Relaxed structures: F-43m HfPdSn(110) on I41/amd ZrSiO4(100)

3 cells of HfPdSn(110) on 2 of ZrSiO4(100), with [001] along [001]; the film is strained by −1.2% and −4.9% in the plane and +2.6% along its normal. The learned potential PET-MAD placed the film on the substrate, for up to three pairs of terminations. DFT then relaxed up to 6 Å on each side of the interface, with the rest of the substrate held and the rest of the film rigid, and the same atoms of each slab alone.

The interface (30 Hf, 96 O, 30 Pd, 24 Si, 30 Sn and 24 Zr atoms), relaxed in r2SCAN+rVV10:
234
Lattice="5.9897 0 0 0 13.211 0 0 0 56" pbc="T T F"
O 4.749 3.301 7.224
O 5.731 6.604 7.223
O 4.749 9.906 7.224
O 5.731 13.209 7.223
O 3.387 1.187 8.268
O 1.107 2.111 8.267
Si 5.958 3.301 8.282
O 1.106 4.492 8.266
O 3.385 5.413 8.265
Si 4.524 6.603 8.282
O 3.387 7.793 8.268
O 1.107 8.716 8.267
Si 5.958 9.906 8.282
O 1.106 11.097 8.266
O 3.385 12.019 8.265
Si 4.524 13.208 8.282
Zr 3.065 3.301 8.444
Zr 1.425 6.603 8.442
Zr 3.065 9.906 8.444
Zr 1.425 13.209 8.442
O 4.981 3.302 9.63
O 5.503 6.604 9.63
O 4.981 9.907 9.63
O 5.503 13.209 9.63
O 1.899 -0.001 10.48
O 2.592 3.302 10.48
O 1.899 6.604 10.48
O 2.592 9.908 10.48
Si 2.987 -0.001 11.696
Zr 5.971 0 11.693
O 4.055 1.22 11.7
O 0.436 2.082 11.701
Si 1.505 3.302 11.697
Zr 4.512 3.303 11.693
O 0.436 4.522 11.701
O 4.056 5.385 11.701
Si 2.987 6.604 11.696
Zr 5.971 6.605 11.693
O 4.055 7.825 11.7
O 0.436 8.687 11.701
Si 1.505 9.907 11.697
Zr 4.512 9.908 11.693
O 0.436 11.127 11.701
O 4.056 11.99 11.701
O 1.922 0 12.915
O 2.571 3.303 12.915
O 1.922 6.606 12.915
O 2.571 9.908 12.915
O 5.565 0 13.782
O 4.917 3.303 13.782
O 5.565 6.606 13.782
O 4.917 9.908 13.782
Zr 1.497 0 15
Si 4.492 0 15
O 3.419 1.218 15
O 1.073 2.085 15
Si 0 3.303 15
Zr 2.995 3.303 15
O 1.073 4.521 15
O 3.419 5.387 15
Zr 1.497 6.606 15
Si 4.492 6.606 15
O 3.419 7.824 15
O 1.073 8.69 15
Si 0 9.908 15
Zr 2.995 9.908 15
O 1.073 11.126 15
O 3.419 11.993 15
O 5.565 0 16.218
O 4.917 3.303 16.218
O 5.565 6.606 16.218
O 4.917 9.908 16.218
O 1.922 0 17.084
O 2.571 3.303 17.084
O 1.922 6.606 17.084
O 2.571 9.908 17.084
Zr 0 0 18.303
Si 2.995 0 18.303
O 4.068 1.218 18.303
O 0.424 2.085 18.303
Si 1.497 3.303 18.303
Zr 4.492 3.303 18.303
O 0.424 4.521 18.303
O 4.068 5.387 18.303
Zr 0 6.606 18.303
Si 2.995 6.606 18.303
O 4.068 7.824 18.303
O 0.424 8.69 18.303
Si 1.497 9.908 18.303
Zr 4.492 9.908 18.303
O 0.424 11.126 18.303
O 4.068 11.993 18.303
O 1.922 0 19.521
O 2.571 3.303 19.521
O 1.922 6.606 19.521
O 2.571 9.908 19.521
O 5.565 0 20.387
O 4.917 3.303 20.387
O 5.565 6.606 20.387
O 4.917 9.908 20.387
O 3.419 1.211 21.616
O 1.072 2.082 21.616
Zr 3.001 3.304 21.603
Si 5.988 3.3 21.61
O 1.069 4.52 21.606
O 3.415 5.391 21.596
Zr 1.494 6.604 21.603
Si 4.491 6.604 21.605
O 3.42 7.824 21.606
O 1.064 8.686 21.613
Zr 2.993 9.905 21.597
Si 5.983 9.908 21.611
O 1.076 11.116 21.593
O 3.417 11.99 21.606
Zr 1.493 13.201 21.599
Si 4.493 13.205 21.607
O 4.908 3.314 22.821
O 5.557 6.606 22.832
O 4.909 9.919 22.831
O 5.583 13.167 22.81
O 2.584 3.354 23.684
O 1.91 6.623 23.69
O 2.556 9.897 23.687
O 1.891 13.133 23.702
O 4.092 1.22 24.623
O 0.424 2.083 24.755
O 4.067 5.361 24.817
O 0.392 11.141 24.84
Zr 0.005 0.023 24.899
Si 3.012 0.049 24.861
Si 1.494 3.29 24.87
Zr 4.492 3.267 24.919
O 0.419 4.502 24.929
Si 3.011 6.585 24.88
Zr 5.976 6.593 24.917
O 4.051 7.827 24.937
O 0.396 8.681 24.926
Si 1.44 9.915 24.861
Zr 4.437 9.929 24.929
O 4.059 12.032 24.969
O 2.025 0.306 26.132
O 2.542 3.152 26.121
O 1.943 6.518 26.108
O 2.492 9.976 26.105
Hf 2.294 1.785 27.776
Sn 5.185 1.765 27.781
Sn 5.062 6.189 27.919
Sn 5.193 10.565 27.898
Pd 0.755 12.764 28.01
Pd 0.701 3.959 28.092
Hf 2.111 6.18 28.119
Hf 2.254 10.531 28.064
Pd 0.715 8.377 28.185
Pd 3.806 1.757 30.181
Hf 5.311 3.976 30.25
Sn 2.295 12.799 30.238
Hf 5.328 12.761 30.195
Sn 2.297 3.928 30.259
Pd 3.772 6.162 30.343
Sn 2.307 8.376 30.33
Hf 5.306 8.367 30.321
Pd 3.8 10.577 30.302
Hf 2.325 1.759 32.519
Sn 5.267 1.755 32.519
Pd 0.813 3.95 32.546
Pd 0.814 12.782 32.532
Hf 2.307 6.156 32.573
Sn 5.285 6.155 32.577
Pd 0.811 8.372 32.577
Hf 2.313 10.583 32.56
Sn 5.282 10.588 32.565
Pd 3.807 1.762 34.84
Sn 2.288 3.964 34.837
Hf 5.313 3.965 34.84
Pd 3.807 6.166 34.84
Sn 2.288 8.367 34.837
Hf 5.313 8.369 34.84
Pd 3.807 10.569 34.84
Sn 2.288 12.771 34.837
Hf 5.313 12.772 34.84
Hf 2.318 1.763 37.126
Sn 5.283 1.762 37.124
Pd 0.812 3.964 37.126
Hf 2.318 6.167 37.126
Sn 5.283 6.166 37.124
Pd 0.812 8.367 37.126
Hf 2.318 10.57 37.126
Sn 5.283 10.569 37.124
Pd 0.812 12.771 37.126
Pd 3.807 1.762 39.413
Sn 2.288 3.964 39.411
Hf 5.313 3.965 39.413
Pd 3.807 6.166 39.413
Sn 2.288 8.367 39.411
Hf 5.313 8.369 39.413
Pd 3.807 10.569 39.413
Sn 2.288 12.771 39.411
Hf 5.313 12.772 39.413
Hf 2.318 1.763 41.7
Sn 5.283 1.762 41.697
Pd 0.812 3.964 41.7
Hf 2.318 6.167 41.7
Sn 5.283 6.166 41.697
Pd 0.812 8.367 41.7
Hf 2.318 10.57 41.7
Sn 5.283 10.569 41.697
Pd 0.812 12.771 41.7
Pd 3.807 1.762 43.986
Sn 2.288 3.964 43.984
Hf 5.313 3.965 43.986
Pd 3.807 6.166 43.986
Sn 2.288 8.367 43.984
Hf 5.313 8.369 43.986
Pd 3.807 10.569 43.986
Sn 2.288 12.771 43.984
Hf 5.313 12.772 43.986
Pd 0.818 3.965 46.247
Pd 0.818 8.369 46.247
Pd 0.818 12.773 46.247
Hf 2.322 1.764 46.319
Sn 5.293 1.765 46.266
Hf 2.322 6.168 46.319
Sn 5.293 6.169 46.266
Hf 2.322 10.571 46.319
Sn 5.293 10.573 46.266
Hf 5.264 3.971 48.434
Hf 5.264 8.375 48.434
Hf 5.264 12.778 48.434
Pd 3.761 1.77 48.495
Pd 3.761 6.174 48.495
Pd 3.761 10.577 48.495
Sn 2.173 3.968 48.802
Sn 2.173 8.371 48.802
Sn 2.173 12.775 48.802

The strained slab of F-43m HfPdSn(110) alone (30 Hf, 30 Pd and 30 Sn atoms), relaxed in r2SCAN+rVV10:
90
Lattice="5.9897 0 0 0 13.211 0 0 0 34.56" pbc="T T F"
Sn 4.984 1.715 6.683
Sn 4.984 6.119 6.683
Sn 4.984 10.522 6.683
Hf 2.108 1.715 7.125
Pd 0.642 3.917 7.06
Hf 2.108 6.119 7.125
Pd 0.642 8.321 7.06
Hf 2.108 10.522 7.125
Pd 0.642 12.724 7.06
Hf 5.218 3.915 9.227
Hf 5.218 8.319 9.227
Hf 5.218 12.723 9.227
Pd 3.685 1.714 9.276
Sn 2.195 3.916 9.29
Pd 3.685 6.117 9.276
Sn 2.195 8.319 9.29
Pd 3.685 10.521 9.276
Sn 2.195 12.723 9.29
Hf 2.21 1.713 11.563
Sn 5.174 1.713 11.551
Pd 0.708 3.915 11.557
Hf 2.21 6.117 11.563
Sn 5.174 6.117 11.551
Pd 0.708 8.319 11.557
Hf 2.21 10.52 11.563
Sn 5.174 10.52 11.551
Pd 0.708 12.722 11.557
Pd 3.701 1.712 13.844
Sn 2.183 3.914 13.842
Hf 5.208 3.915 13.844
Pd 3.701 6.116 13.844
Sn 2.183 8.318 13.842
Hf 5.208 8.319 13.844
Pd 3.701 10.519 13.844
Sn 2.183 12.721 13.842
Hf 5.208 12.722 13.844
Hf 2.213 1.713 16.131
Sn 5.178 1.712 16.128
Pd 0.707 3.914 16.131
Hf 2.213 6.117 16.131
Sn 5.178 6.116 16.128
Pd 0.707 8.318 16.131
Hf 2.213 10.52 16.131
Sn 5.178 10.519 16.128
Pd 0.707 12.721 16.131
Pd 3.701 1.712 18.417
Sn 2.183 3.914 18.415
Hf 5.208 3.915 18.417
Pd 3.701 6.116 18.417
Sn 2.183 8.318 18.415
Hf 5.208 8.319 18.417
Pd 3.701 10.519 18.417
Sn 2.183 12.721 18.415
Hf 5.208 12.722 18.417
Hf 2.213 1.713 20.704
Sn 5.178 1.712 20.702
Pd 0.707 3.914 20.704
Hf 2.213 6.117 20.704
Sn 5.178 6.116 20.702
Pd 0.707 8.318 20.704
Hf 2.213 10.52 20.704
Sn 5.178 10.519 20.702
Pd 0.707 12.721 20.704
Pd 3.701 1.712 22.99
Sn 2.183 3.914 22.988
Hf 5.208 3.915 22.991
Pd 3.701 6.116 22.99
Sn 2.183 8.318 22.988
Hf 5.208 8.319 22.991
Pd 3.701 10.519 22.99
Sn 2.183 12.721 22.988
Hf 5.208 12.722 22.991
Hf 2.216 1.714 25.323
Sn 5.187 1.715 25.27
Pd 0.713 3.915 25.251
Hf 2.216 6.118 25.323
Sn 5.187 6.119 25.27
Pd 0.713 8.319 25.251
Hf 2.216 10.521 25.323
Sn 5.187 10.523 25.27
Pd 0.713 12.723 25.251
Hf 5.159 3.921 27.438
Hf 5.159 8.325 27.438
Hf 5.159 12.729 27.438
Pd 3.656 1.72 27.499
Pd 3.656 6.124 27.499
Pd 3.656 10.527 27.499
Sn 2.068 3.918 27.806
Sn 2.068 8.321 27.806
Sn 2.068 12.725 27.806
